Relaxed structures from a DFT study of the fcc Cu(001) / 7 Cl atoms per nm² / fcc Cu(001) junction

They can include metastable forms and reference structures, such as a clean host or a free molecule. Learned potentials proposed many of the starting structures, and made any amorphous part.

The stack (Cl4Cu126), relaxed in r2SCAN under constraints:
130
Lattice="7.5851 0 0 0 7.5851 0 0 0 39" pbc="T T F"
Cu 1.264 1.264 6.5
Cu 3.793 1.264 6.5
Cu 6.321 1.264 6.5
Cu 1.264 3.793 6.5
Cu 3.793 3.793 6.5
Cu 6.321 3.793 6.5
Cu 1.264 6.321 6.5
Cu 3.793 6.321 6.5
Cu 6.321 6.321 6.5
Cu 0 0 8.288
Cu 2.528 0 8.288
Cu 5.057 0 8.288
Cu 0 2.528 8.288
Cu 2.528 2.528 8.288
Cu 5.057 2.528 8.288
Cu 0 5.057 8.288
Cu 2.528 5.057 8.288
Cu 5.057 5.057 8.288
Cu 1.264 1.264 10.076
Cu 3.793 1.264 10.076
Cu 6.321 1.264 10.076
Cu 1.264 3.793 10.076
Cu 3.793 3.793 10.076
Cu 6.321 3.793 10.076
Cu 1.264 6.321 10.076
Cu 3.793 6.321 10.076
Cu 6.321 6.321 10.076
Cu 2.528 0 11.866
Cu 5.057 0.002 11.869
Cu 0.003 2.529 11.87
Cu 2.526 2.528 11.868
Cu 5.058 2.525 11.869
Cu 2.531 5.057 11.868
Cu 5.054 5.056 11.87
Cu 7.584 5.06 11.869
Cu 0 7.583 11.869
Cu 1.267 1.256 13.66
Cu 3.784 1.262 13.66
Cu 6.33 1.261 13.658
Cu 1.268 3.802 13.657
Cu 3.789 3.784 13.657
Cu 6.321 3.793 13.652
Cu 1.273 6.323 13.66
Cu 3.79 6.329 13.66
Cu 6.312 6.324 13.658
Cu 0.021 2.528 15.444
Cu 5.056 2.508 15.445
Cu 0 5.078 15.445
Cu 5.036 5.057 15.444
Cu 2.528 0 15.492
Cu 5.058 0.012 15.469
Cu 2.516 2.53 15.47
Cu 2.54 5.056 15.47
Cu 7.584 7.573 15.469
Cu 6.321 3.793 17.108
Cu 3.792 1.249 17.235
Cu 1.279 1.264 17.235
Cu 6.33 1.281 17.217
Cu 1.248 3.803 17.218
Cu 3.809 3.782 17.218
Cu 1.264 6.336 17.235
Cu 3.777 6.321 17.235
Cu 6.312 6.304 17.217
Cl 0.041 1.311 19.322
Cl 3.833 2.484 19.327
Cl 1.221 5.103 19.327
Cl 5.013 6.277 19.323
Cu 0.013 0.012 21.432
Cu 2.535 2.514 21.433
Cu 5.069 2.53 21.414
Cu 7.582 2.546 21.414
Cu 5.054 5.044 21.414
Cu 2.516 5.075 21.432
Cu 7.567 5.059 21.414
Cu 5.037 7.577 21.432
Cu 2.525 0.002 21.541
Cu 1.261 1.287 23.205
Cu 3.81 1.266 23.205
Cu 6.306 1.265 23.179
Cu 1.262 3.782 23.18
Cu 3.789 3.807 23.18
Cu 6.318 3.795 23.157
Cu 1.24 6.323 23.206
Cu 3.79 6.302 23.205
Cu 6.33 6.324 23.179
Cu 2.525 0.002 24.998
Cu 7.579 0.011 24.992
Cu 2.535 2.534 24.992
Cu 5.057 2.539 24.99
Cu 7.573 2.533 24.99
Cu 2.516 5.056 24.992
Cu 5.062 5.056 24.99
Cu 7.579 5.05 24.99
Cu 5.057 7.578 24.992
Cu 1.262 1.27 26.781
Cu 3.792 1.266 26.78
Cu 6.315 1.266 26.781
Cu 1.262 3.792 26.781
Cu 3.789 3.797 26.781
Cu 6.318 3.795 26.783
Cu 1.258 6.324 26.78
Cu 3.789 6.32 26.781
Cu 6.32 6.323 26.781
Cu 2.525 0.002 28.575
Cu 5.054 0.002 28.575
Cu 7.582 0.002 28.575
Cu 2.525 2.53 28.575
Cu 5.054 2.53 28.575
Cu 7.582 2.53 28.575
Cu 2.525 5.059 28.575
Cu 5.054 5.059 28.575
Cu 7.582 5.059 28.575
Cu 1.261 1.266 30.362
Cu 3.789 1.266 30.362
Cu 6.318 1.266 30.362
Cu 1.261 3.795 30.362
Cu 3.789 3.795 30.362
Cu 6.318 3.795 30.362
Cu 1.261 6.323 30.362
Cu 3.789 6.323 30.362
Cu 6.318 6.323 30.362
Cu 2.525 0.002 32.15
Cu 5.054 0.002 32.15
Cu 7.582 0.002 32.15
Cu 2.525 2.53 32.15
Cu 5.054 2.53 32.15
Cu 7.582 2.53 32.15
Cu 2.525 5.059 32.15
Cu 5.054 5.059 32.15
Cu 7.582 5.059 32.15

The stack (Cl4Cu126), relaxed in r2SCAN under constraints:
130
Lattice="7.5851 0 0 0 7.5851 0 0 0 39" pbc="T T F"
Cu 1.264 1.264 6.5
Cu 3.793 1.264 6.5
Cu 6.321 1.264 6.5
Cu 1.264 3.793 6.5
Cu 3.793 3.793 6.5
Cu 6.321 3.793 6.5
Cu 1.264 6.321 6.5
Cu 3.793 6.321 6.5
Cu 6.321 6.321 6.5
Cu 0 0 8.288
Cu 2.528 0 8.288
Cu 5.057 0 8.288
Cu 0 2.528 8.288
Cu 2.528 2.528 8.288
Cu 5.057 2.528 8.288
Cu 0 5.057 8.288
Cu 2.528 5.057 8.288
Cu 5.057 5.057 8.288
Cu 1.264 1.264 10.076
Cu 3.793 1.264 10.076
Cu 6.321 1.264 10.076
Cu 1.264 3.793 10.076
Cu 3.793 3.793 10.076
Cu 6.321 3.793 10.076
Cu 1.264 6.321 10.076
Cu 3.793 6.321 10.076
Cu 6.321 6.321 10.076
Cu 0.002 0 11.869
Cu 2.527 0 11.869
Cu 5.057 0 11.873
Cu 0.002 2.531 11.867
Cu 2.526 2.531 11.867
Cu 5.057 2.53 11.87
Cu 0.002 5.054 11.867
Cu 2.526 5.054 11.868
Cu 5.057 5.055 11.87
Cu 1.264 1.273 13.66
Cu 3.783 1.272 13.652
Cu 6.33 1.272 13.652
Cu 1.264 3.793 13.675
Cu 3.783 3.793 13.661
Cu 6.33 3.793 13.661
Cu 1.264 6.313 13.66
Cu 3.783 6.313 13.652
Cu 6.33 6.313 13.652
Cu 0.009 0 15.446
Cu 2.52 0 15.446
Cu 5.057 0 15.4
Cu 5.056 2.537 15.445
Cu 5.056 5.049 15.444
Cu 0.005 2.533 15.492
Cu 2.523 2.533 15.492
Cu 0.005 5.052 15.491
Cu 2.523 5.052 15.492
Cu 1.264 1.274 17.243
Cu 3.785 1.272 17.171
Cu 6.328 1.272 17.17
Cu 3.782 3.793 17.241
Cu 6.33 3.793 17.241
Cu 1.264 6.311 17.243
Cu 3.785 6.314 17.17
Cu 6.328 6.313 17.169
Cu 1.264 3.793 17.288
Cl 5.053 0.003 18.987
Cl 1.26 0.001 19.335
Cl 5.054 3.795 19.331
Cl 1.261 3.794 19.679
Cu 2.531 0.004 21.425
Cu 5.05 0.004 21.378
Cu 7.568 0.004 21.425
Cu 5.05 2.523 21.423
Cu 5.05 5.071 21.423
Cu 2.529 2.525 21.495
Cu 7.57 2.525 21.496
Cu 2.528 5.068 21.496
Cu 7.571 5.068 21.497
Cu 1.257 1.26 23.221
Cu 3.79 1.264 23.174
Cu 6.308 1.264 23.174
Cu 3.794 3.797 23.22
Cu 6.305 3.797 23.22
Cu 1.257 6.333 23.222
Cu 3.791 6.33 23.174
Cu 6.308 6.33 23.175
Cu 1.257 3.797 23.266
Cu 2.53 0.004 25.005
Cu 5.049 0.004 24.991
Cu 7.569 0.004 25.005
Cu 2.53 2.524 25.014
Cu 5.049 2.524 25.006
Cu 7.569 2.524 25.014
Cu 2.53 5.069 25.014
Cu 5.049 5.069 25.006
Cu 7.569 5.069 25.014
Cu 1.257 1.266 26.796
Cu 3.788 1.266 26.799
Cu 6.311 1.266 26.799
Cu 1.257 3.797 26.794
Cu 3.787 3.797 26.797
Cu 6.312 3.797 26.797
Cu 1.257 6.327 26.796
Cu 3.788 6.328 26.799
Cu 6.311 6.328 26.799
Cu 2.521 0.004 28.591
Cu 5.049 0.004 28.591
Cu 7.578 0.004 28.591
Cu 2.521 2.533 28.591
Cu 5.049 2.533 28.591
Cu 7.578 2.533 28.591
Cu 2.521 5.061 28.591
Cu 5.049 5.061 28.591
Cu 7.578 5.061 28.591
Cu 1.257 1.268 30.379
Cu 3.785 1.268 30.379
Cu 6.314 1.268 30.379
Cu 1.257 3.797 30.379
Cu 3.785 3.797 30.379
Cu 6.314 3.797 30.379
Cu 1.257 6.325 30.379
Cu 3.785 6.325 30.379
Cu 6.314 6.325 30.379
Cu 2.521 0.004 32.167
Cu 5.049 0.004 32.167
Cu 7.578 0.004 32.167
Cu 2.521 2.533 32.167
Cu 5.049 2.533 32.167
Cu 7.578 2.533 32.167
Cu 2.521 5.061 32.167
Cu 5.049 5.061 32.167
Cu 7.578 5.061 32.167

The stack (Cl4Cu126), relaxed in r2SCAN under constraints:
130
Lattice="7.5851 0 0 0 7.5851 0 0 0 39" pbc="T T F"
Cu 1.264 1.264 6.5
Cu 3.793 1.264 6.5
Cu 6.321 1.264 6.5
Cu 1.264 3.793 6.5
Cu 3.793 3.793 6.5
Cu 6.321 3.793 6.5
Cu 1.264 6.321 6.5
Cu 3.793 6.321 6.5
Cu 6.321 6.321 6.5
Cu 0 0 8.288
Cu 2.528 0 8.288
Cu 5.057 0 8.288
Cu 0 2.528 8.288
Cu 2.528 2.528 8.288
Cu 5.057 2.528 8.288
Cu 0 5.057 8.288
Cu 2.528 5.057 8.288
Cu 5.057 5.057 8.288
Cu 1.264 1.264 10.076
Cu 3.793 1.264 10.076
Cu 6.321 1.264 10.076
Cu 1.264 3.793 10.076
Cu 3.793 3.793 10.076
Cu 6.321 3.793 10.076
Cu 1.264 6.321 10.076
Cu 3.793 6.321 10.076
Cu 6.321 6.321 10.076
Cu 2.528 2.529 11.87
Cu 5.059 2.529 11.869
Cu 7.583 2.529 11.872
Cu 0 5.06 11.869
Cu 2.531 5.059 11.868
Cu 5.055 5.06 11.867
Cu 0 7.582 11.869
Cu 2.531 7.583 11.868
Cu 5.055 7.583 11.867
Cu 1.266 1.256 13.652
Cu 3.796 1.262 13.656
Cu 6.316 1.251 13.656
Cu 1.266 3.801 13.652
Cu 3.796 3.796 13.656
Cu 6.316 3.807 13.656
Cu 1.272 6.321 13.661
Cu 3.793 6.321 13.673
Cu 6.313 6.321 13.662
Cu 2.533 2.529 15.443
Cu 5.06 2.529 15.446
Cu 7.581 2.528 15.405
Cu 2.534 0.007 15.472
Cu -0.001 5.075 15.464
Cu 2.533 5.051 15.473
Cu 5.051 5.062 15.492
Cu -0.001 7.567 15.463
Cu 5.051 7.581 15.491
Cu 1.264 1.258 17.169
Cu 3.8 1.263 17.227
Cu 6.321 1.252 17.184
Cu 1.264 3.8 17.17
Cu 3.799 3.797 17.229
Cu 6.321 3.805 17.184
Cu 1.25 6.321 17.238
Cu 3.797 6.322 17.257
Cu 6.318 6.321 17.272
Cl 0.018 2.533 19.02
Cl 3.815 2.537 19.321
Cl 2.503 6.336 19.356
Cl 6.299 6.331 19.657
Cu 2.519 0.024 21.449
Cu 0.001 2.55 21.404
Cu 2.521 2.549 21.419
Cu 5.068 2.55 21.438
Cu 2.519 5.075 21.447
Cu 5.055 0.028 21.507
Cu 7.583 0.035 21.494
Cu 5.054 5.072 21.505
Cu 7.582 5.066 21.491
Cu 1.268 1.29 23.186
Cu 3.785 1.279 23.204
Cu 6.319 1.304 23.213
Cu 1.267 3.81 23.184
Cu 3.785 3.821 23.203
Cu 6.319 3.796 23.212
Cu 1.258 6.342 23.231
Cu 3.785 6.342 23.233
Cu 6.323 6.342 23.272
Cu 0.002 0.035 25.02
Cu 2.522 0.025 25.021
Cu 5.053 0.03 25.024
Cu 0.006 2.55 25.014
Cu 2.525 2.55 25.003
Cu 5.046 2.55 25.015
Cu 0.002 5.065 25.02
Cu 2.522 5.075 25.02
Cu 5.053 5.07 25.024
Cu 1.264 1.289 26.809
Cu 3.788 1.288 26.808
Cu 6.318 1.289 26.808
Cu 1.264 3.812 26.809
Cu 3.788 3.812 26.808
Cu 6.318 3.812 26.808
Cu 1.259 6.343 26.807
Cu 3.79 6.343 26.806
Cu 6.321 6.343 26.804
Cu 2.526 0.022 28.601
Cu 5.054 0.022 28.601
Cu 7.583 0.022 28.601
Cu 2.526 2.55 28.601
Cu 5.054 2.55 28.601
Cu 7.583 2.55 28.601
Cu 2.526 5.079 28.601
Cu 5.054 5.079 28.601
Cu 7.583 5.079 28.601
Cu 1.262 1.286 30.389
Cu 3.79 1.286 30.389
Cu 6.318 1.286 30.389
Cu 1.262 3.814 30.389
Cu 3.79 3.814 30.389
Cu 6.318 3.814 30.389
Cu 1.262 6.343 30.389
Cu 3.79 6.343 30.389
Cu 6.318 6.343 30.389
Cu 2.526 0.022 32.177
Cu 5.054 0.022 32.177
Cu 7.583 0.022 32.177
Cu 2.526 2.55 32.177
Cu 5.054 2.55 32.177
Cu 7.583 2.55 32.177
Cu 2.526 5.079 32.177
Cu 5.054 5.079 32.177
Cu 7.583 5.079 32.177

The stack (Cl4Cu128), relaxed in r2SCAN under constraints:
132
Lattice="7.5851 0 0 0 7.5851 0 0 0 39" pbc="T T F"
Cu 1.264 1.264 6.5
Cu 3.793 1.264 6.5
Cu 6.321 1.264 6.5
Cu 1.264 3.793 6.5
Cu 3.793 3.793 6.5
Cu 6.321 3.793 6.5
Cu 1.264 6.321 6.5
Cu 3.793 6.321 6.5
Cu 6.321 6.321 6.5
Cu 0 0 8.288
Cu 2.528 0 8.288
Cu 5.057 0 8.288
Cu 0 2.528 8.288
Cu 2.528 2.528 8.288
Cu 5.057 2.528 8.288
Cu 0 5.057 8.288
Cu 2.528 5.057 8.288
Cu 5.057 5.057 8.288
Cu 1.264 1.264 10.076
Cu 3.793 1.264 10.076
Cu 6.321 1.264 10.076
Cu 1.264 3.793 10.076
Cu 3.793 3.793 10.076
Cu 6.321 3.793 10.076
Cu 1.264 6.321 10.076
Cu 3.793 6.321 10.076
Cu 6.321 6.321 10.076
Cu 0 0 11.868
Cu 2.526 0 11.863
Cu 5.059 0 11.863
Cu 0.001 2.533 11.872
Cu 2.531 2.527 11.871
Cu 5.055 2.527 11.869
Cu 2.53 5.058 11.869
Cu 5.054 5.059 11.871
Cu 7.584 5.052 11.872
Cu 1.266 1.266 13.654
Cu 3.795 1.253 13.657
Cu 6.323 1.269 13.653
Cu 1.274 3.792 13.663
Cu 3.793 3.793 13.657
Cu 6.311 3.793 13.663
Cu 1.263 6.316 13.653
Cu 3.79 6.332 13.657
Cu 6.319 6.319 13.654
Cu 0.001 0 15.444
Cu 0.003 2.517 15.449
Cu 7.582 5.069 15.449
Cu 5.066 0.006 15.456
Cu 2.557 2.506 15.457
Cu 5.042 2.512 15.461
Cu 2.543 5.073 15.461
Cu 5.028 5.079 15.457
Cu 2.521 7.579 15.456
Cu 1.257 3.775 17.144
Cu 6.326 3.81 17.145
Cu 1.335 1.233 17.216
Cu 6.296 1.25 17.238
Cu 3.792 3.793 17.217
Cu 1.291 6.335 17.238
Cu 6.252 6.352 17.216
Cu 3.813 1.209 17.303
Cu 3.774 6.377 17.304
Cu 2.593 0.012 19.229
Cl 0.167 1.553 19.228
Cl 5.334 3.565 19.231
Cl 2.255 4.024 19.225
Cl 7.422 6.035 19.228
Cu 4.999 7.576 19.227
Cu 1.339 1.237 21.239
Cu 3.817 1.212 21.152
Cu 6.3 1.253 21.218
Cu 3.799 3.796 21.24
Cu 1.295 6.338 21.218
Cu 3.778 6.379 21.153
Cu 6.256 6.355 21.24
Cu 1.265 3.779 21.312
Cu 6.334 3.813 21.312
Cu 0.006 0.003 23.013
Cu 5.07 0.01 23
Cu 0.01 2.52 23.007
Cu 2.563 2.509 22.999
Cu 5.048 2.515 22.996
Cu 0.003 5.072 23.007
Cu 2.549 5.076 22.995
Cu 5.034 5.083 23
Cu 2.526 7.582 23
Cu 1.272 1.27 24.802
Cu 3.801 1.257 24.8
Cu 6.329 1.273 24.803
Cu 1.28 3.795 24.793
Cu 3.799 3.796 24.799
Cu 6.317 3.797 24.793
Cu 1.269 6.319 24.803
Cu 3.796 6.335 24.8
Cu 6.325 6.322 24.802
Cu 0.006 0.003 26.588
Cu 2.532 0.003 26.594
Cu 5.065 0.004 26.594
Cu 0.007 2.536 26.585
Cu 2.537 2.53 26.585
Cu 5.061 2.531 26.587
Cu 0.005 5.056 26.584
Cu 2.536 5.061 26.587
Cu 5.06 5.062 26.585
Cu 1.27 1.268 28.381
Cu 3.799 1.268 28.381
Cu 6.327 1.268 28.381
Cu 1.27 3.796 28.381
Cu 3.799 3.796 28.381
Cu 6.327 3.796 28.381
Cu 1.27 6.324 28.381
Cu 3.799 6.324 28.381
Cu 6.327 6.324 28.381
Cu 0.006 0.003 30.169
Cu 2.534 0.003 30.169
Cu 5.063 0.003 30.169
Cu 0.006 2.532 30.169
Cu 2.534 2.532 30.169
Cu 5.063 2.532 30.169
Cu 0.006 5.06 30.169
Cu 2.534 5.06 30.169
Cu 5.063 5.06 30.169
Cu 1.27 1.268 31.957
Cu 3.799 1.268 31.957
Cu 6.327 1.268 31.957
Cu 1.27 3.796 31.957
Cu 3.799 3.796 31.957
Cu 6.327 3.796 31.957
Cu 1.27 6.324 31.957
Cu 3.799 6.324 31.957
Cu 6.327 6.324 31.957

The stack (Cl4Cu126), relaxed in r2SCAN under constraints:
130
Lattice="7.5851 0 0 0 7.5851 0 0 0 39" pbc="T T F"
Cu 1.264 1.264 6.5
Cu 3.793 1.264 6.5
Cu 6.321 1.264 6.5
Cu 1.264 3.793 6.5
Cu 3.793 3.793 6.5
Cu 6.321 3.793 6.5
Cu 1.264 6.321 6.5
Cu 3.793 6.321 6.5
Cu 6.321 6.321 6.5
Cu 0 0 8.288
Cu 2.528 0 8.288
Cu 5.057 0 8.288
Cu 0 2.528 8.288
Cu 2.528 2.528 8.288
Cu 5.057 2.528 8.288
Cu 0 5.057 8.288
Cu 2.528 5.057 8.288
Cu 5.057 5.057 8.288
Cu 1.264 1.264 10.076
Cu 3.793 1.264 10.076
Cu 6.321 1.264 10.076
Cu 1.264 3.793 10.076
Cu 3.793 3.793 10.076
Cu 6.321 3.793 10.076
Cu 1.264 6.321 10.076
Cu 3.793 6.321 10.076
Cu 6.321 6.321 10.076
Cu 2.529 0.003 11.869
Cu 5.057 0 11.867
Cu 2.528 2.525 11.869
Cu 5.059 2.528 11.868
Cu 7.582 2.528 11.871
Cu 0 5.06 11.869
Cu 2.531 5.057 11.871
Cu 5.054 5.057 11.868
Cu 0 7.583 11.869
Cu 1.256 1.261 13.657
Cu 3.802 1.262 13.662
Cu 6.318 1.255 13.662
Cu 1.264 3.793 13.651
Cu 3.796 3.785 13.656
Cu 6.317 3.8 13.656
Cu 1.273 6.325 13.657
Cu 3.795 6.331 13.662
Cu 6.311 6.323 13.662
Cu 2.53 2.511 15.444
Cu 7.568 2.527 15.443
Cu 2.546 5.058 15.443
Cu 7.583 5.074 15.444
Cu 2.529 0.015 15.47
Cu 5.057 0 15.501
Cu 5.071 2.529 15.47
Cu 5.043 5.057 15.47
Cu 0 7.571 15.47
Cu 1.264 3.792 17.114
Cu 1.258 1.276 17.213
Cu 3.798 1.259 17.239
Cu 6.316 1.258 17.238
Cu 3.78 3.786 17.214
Cu 6.333 3.799 17.214
Cu 1.27 6.309 17.213
Cu 3.798 6.327 17.239
Cu 6.316 6.326 17.239
Cl 7.543 1.404 19.347
Cl 3.661 2.484 19.346
Cl 6.457 5.102 19.347
Cl 2.575 6.183 19.346
Cu 1.258 1.275 21.478
Cu 3.798 1.258 21.453
Cu 6.316 1.258 21.453
Cu 3.78 3.786 21.478
Cu 6.333 3.798 21.478
Cu 1.27 6.308 21.479
Cu 3.798 6.326 21.453
Cu 6.316 6.326 21.453
Cu 1.264 3.792 21.578
Cu 2.529 0.014 23.222
Cu 5.057 -0.001 23.192
Cu 2.53 2.51 23.248
Cu 5.071 2.528 23.222
Cu 7.568 2.526 23.249
Cu 2.546 5.058 23.249
Cu 5.043 5.056 23.222
Cu 7.583 5.073 23.248
Cu 0 7.57 23.222
Cu 1.256 1.26 25.035
Cu 3.803 1.261 25.03
Cu 6.318 1.254 25.03
Cu 1.264 3.792 25.041
Cu 3.797 3.784 25.036
Cu 6.317 3.8 25.036
Cu 1.273 6.324 25.035
Cu 3.795 6.33 25.03
Cu 6.311 6.323 25.03
Cu 2.529 0.002 26.824
Cu 5.057 -0.001 26.826
Cu 2.528 2.524 26.823
Cu 5.059 2.527 26.824
Cu 7.582 2.528 26.822
Cu 0 5.059 26.823
Cu 2.531 5.056 26.822
Cu 5.054 5.057 26.824
Cu 0 7.582 26.824
Cu 1.264 1.264 28.617
Cu 3.793 1.264 28.617
Cu 6.321 1.264 28.617
Cu 1.264 3.792 28.617
Cu 3.793 3.792 28.617
Cu 6.321 3.792 28.617
Cu 1.264 6.32 28.617
Cu 3.793 6.32 28.617
Cu 6.321 6.32 28.617
Cu 0 -0.001 30.405
Cu 2.528 -0.001 30.405
Cu 5.057 -0.001 30.405
Cu 0 2.528 30.405
Cu 2.528 2.528 30.405
Cu 5.057 2.528 30.405
Cu 0 5.056 30.405
Cu 2.528 5.056 30.405
Cu 5.057 5.056 30.405
Cu 1.264 1.264 32.193
Cu 3.793 1.264 32.193
Cu 6.321 1.264 32.193
Cu 1.264 3.792 32.193
Cu 3.793 3.792 32.193
Cu 6.321 3.792 32.193
Cu 1.264 6.32 32.193
Cu 3.793 6.32 32.193
Cu 6.321 6.32 32.193

The stack (Cl4Cu129), relaxed in r2SCAN under constraints:
133
Lattice="7.5851 0 0 0 7.5851 0 0 0 39" pbc="T T F"
Cu 1.264 1.264 6.5
Cu 3.793 1.264 6.5
Cu 6.321 1.264 6.5
Cu 1.264 3.793 6.5
Cu 3.793 3.793 6.5
Cu 6.321 3.793 6.5
Cu 1.264 6.321 6.5
Cu 3.793 6.321 6.5
Cu 6.321 6.321 6.5
Cu 0 0 8.288
Cu 2.528 0 8.288
Cu 5.057 0 8.288
Cu 0 2.528 8.288
Cu 2.528 2.528 8.288
Cu 5.057 2.528 8.288
Cu 0 5.057 8.288
Cu 2.528 5.057 8.288
Cu 5.057 5.057 8.288
Cu 1.264 1.264 10.076
Cu 3.793 1.264 10.076
Cu 6.321 1.264 10.076
Cu 1.264 3.793 10.076
Cu 3.793 3.793 10.076
Cu 6.321 3.793 10.076
Cu 1.264 6.321 10.076
Cu 3.793 6.321 10.076
Cu 6.321 6.321 10.076
Cu 0 0.001 11.868
Cu 2.529 0.001 11.875
Cu -0.001 2.528 11.868
Cu 2.526 2.526 11.869
Cu 5.059 2.531 11.87
Cu 0.002 5.058 11.862
Cu 2.529 5.056 11.869
Cu 5.056 5.057 11.868
Cu 5.055 7.583 11.87
Cu 1.258 1.264 13.667
Cu 3.795 1.266 13.654
Cu 6.319 1.263 13.654
Cu 1.26 3.79 13.653
Cu 3.791 3.79 13.654
Cu 6.33 3.801 13.658
Cu 1.267 6.325 13.653
Cu 3.792 6.315 13.668
Cu 6.319 6.318 13.653
Cu 5.071 2.543 15.442
Cu 2.525 2.541 15.453
Cu 7.567 2.55 15.46
Cu 2.516 5.032 15.456
Cu 5.078 5.038 15.459
Cu 0.011 5.068 15.453
Cu 2.523 7.58 15.457
Cu 5.07 7.583 15.452
Cu 7.562 7.574 15.457
Cu 1.24 1.306 17.156
Cu 3.783 1.254 17.18
Cu 6.312 1.338 17.214
Cu 3.864 3.781 17.213
Cu 1.232 6.289 17.225
Cu 3.836 6.296 17.153
Cu 1.215 3.799 17.288
Cu 6.329 6.277 17.282
Cu 6.359 3.834 17.35
Cu 5.15 5.006 19.247
Cl 0.886 0.445 19.259
Cl 5.346 0.599 19.251
Cu 7.518 2.635 19.263
Cl 3.128 2.816 19.255
Cu 7.555 5.042 19.257
Cl 2.962 5.945 19.25
Cu 1.197 3.819 21.23
Cu 6.341 3.846 21.16
Cu 6.303 6.29 21.224
Cu 3.755 1.274 21.331
Cu 6.284 1.351 21.297
Cu 3.844 3.801 21.296
Cu 1.206 6.308 21.287
Cu 1.212 1.327 21.357
Cu 3.808 6.316 21.356
Cu 2.497 0.013 23.054
Cu 5.043 0.015 23.057
Cu 7.535 0.006 23.055
Cu 2.5 2.56 23.059
Cu 5.046 2.56 23.069
Cu 7.541 2.567 23.053
Cu 2.493 5.051 23.055
Cu 5.054 5.056 23.05
Cu 7.571 5.087 23.059
Cu 1.232 1.281 24.844
Cu 3.767 6.333 24.843
Cu 3.769 1.284 24.857
Cu 6.293 1.28 24.857
Cu 1.235 3.809 24.858
Cu 3.766 3.809 24.857
Cu 6.305 3.819 24.853
Cu 1.242 6.343 24.858
Cu 6.293 6.336 24.859
Cu 2.504 0.019 26.636
Cu 5.029 0.015 26.641
Cu 7.559 0.019 26.643
Cu 2.5 2.544 26.642
Cu 5.034 2.549 26.641
Cu 7.559 2.545 26.642
Cu 2.503 5.074 26.643
Cu 5.03 5.074 26.643
Cu 7.561 5.076 26.65
Cu 1.238 1.282 28.436
Cu 3.767 1.282 28.436
Cu 6.295 1.282 28.436
Cu 1.238 3.81 28.436
Cu 3.767 3.81 28.436
Cu 6.295 3.81 28.436
Cu 1.238 6.339 28.436
Cu 3.767 6.339 28.436
Cu 6.295 6.339 28.436
Cu 2.503 0.018 30.224
Cu 5.031 0.018 30.224
Cu 7.559 0.018 30.224
Cu 2.503 2.546 30.224
Cu 5.031 2.546 30.224
Cu 7.559 2.546 30.224
Cu 2.503 5.075 30.224
Cu 5.031 5.075 30.224
Cu 7.559 5.075 30.224
Cu 1.238 1.282 32.012
Cu 3.767 1.282 32.012
Cu 6.295 1.282 32.012
Cu 1.238 3.81 32.012
Cu 3.767 3.81 32.012
Cu 6.295 3.81 32.012
Cu 1.238 6.339 32.012
Cu 3.767 6.339 32.012
Cu 6.295 6.339 32.012
